Relaxed crystal structures

Cs2CoPdF6 (P4/mmm), relaxed in r2SCAN+U:
{"group": "P4/mmm", "cell": {"a": 6.068, "c": 4.321}, "sites": [["Co", "1a", 0, 0, 0], ["Pd", "1c", 0.5, 0.5, 0], ["Cs", "2e", 0, 0.5, 0.5], ["F", "4j", 0.24, 0.24, 0], ["F", "1b", 0, 0, 0.5], ["F", "1d", 0.5, 0.5, 0.5]]}

Cs2CoPdF6 (Fm-3m), relaxed in r2SCAN+U:
{"group": "Fm-3m", "cell": {"a": 8.597}, "sites": [["Co", "4a", 0, 0, 0], ["Pd", "4b", 0.5, 0.5, 0.5], ["Cs", "8c", 0.25, 0.25, 0.25], ["F", "24e", 0.2408, 0, 0]]}

Cs2CoPdF6 (R-3m), relaxed in r2SCAN+U:
{"group": "R-3m", "cell": {"a": 6.207, "c": 30.646}, "sites": [["Co", "3a", 0, 0, 0], ["Co", "3b", 0, 0, 0.5], ["Pd", "6c", 0, 0, 0.4074], ["Cs", "6c", 0, 0, 0.1276], ["Cs", "6c", 0, 0, 0.2869], ["F", "18h", 0.1473, 0.8527, 0.4575], ["F", "18h", 0.1743, 0.8257, 0.6295]]}
